Relaxed crystal structures

CrVO4 (Imma), relaxed in r2SCAN+U:
{"group": "Imma", "cell": {"a": 5.984, "b": 6.102, "c": 6.649}, "sites": [["Cr", "4c", 0.25, 0.25, 0.25], ["V", "4e", 0, 0.25, 0.7022], ["O", "8h", 0, 0.0412, 0.2312], ["O", "8i", 0.2246, 0.25, 0.549]]}

MnVO3 (P-1), relaxed in r2SCAN:
{"group": "P-1", "cell": {"a": 5.482, "b": 5.461, "c": 5.557, "alpha": 54.04, "beta": 55.37, "gamma": 55.32}, "sites": [["Mn", "2i", 0.3649, 0.3577, 0.3571], ["V", "2i", 0.1578, 0.145, 0.1481], ["O", "2i", 0.5634, 0.9473, 0.2224], ["O", "2i", 0.2205, 0.5495, 0.9677], ["O", "2i", 0.9415, 0.2156, 0.5729]]}

Mn4V2O9 (P-3c1), relaxed in r2SCAN+U:
{"group": "P-3c1", "cell": {"a": 5.177, "c": 13.798}, "sites": [["V", "4c", 0, 0, 0.3554], ["Mn", "4d", "1/3", "2/3", 0.0207], ["Mn", "4d", "1/3", "2/3", 0.3032], ["O", "6f", 0.2736, 0, 0.25], ["O", "12g", 0.3233, 0.2956, 0.0878]]}

NbV2O6 (Pc), relaxed in r2SCAN+U:
{"group": "Pc", "cell": {"a": 4.607, "b": 4.609, "c": 10.14, "beta": 116.73}, "sites": [["Nb", "2a", 0, 0.2179, 0], ["V", "2a", 0.3284, 0.2646, 0.3361], ["V", "2a", 0.6659, 0.2759, 0.6679], ["O", "2a", 0.0219, 0.0516, 0.8342], ["O", "2a", 0.2935, 0.4409, 0.5053], ["O", "2a", 0.3601, 0.0537, 0.1702], ["O", "2a", 0.6292, 0.4444, 0.8376], ["O", "2a", 0.6889, 0.053, 0.5079], ["O", "2a", 0.9483, 0.4609, 0.1681]]}
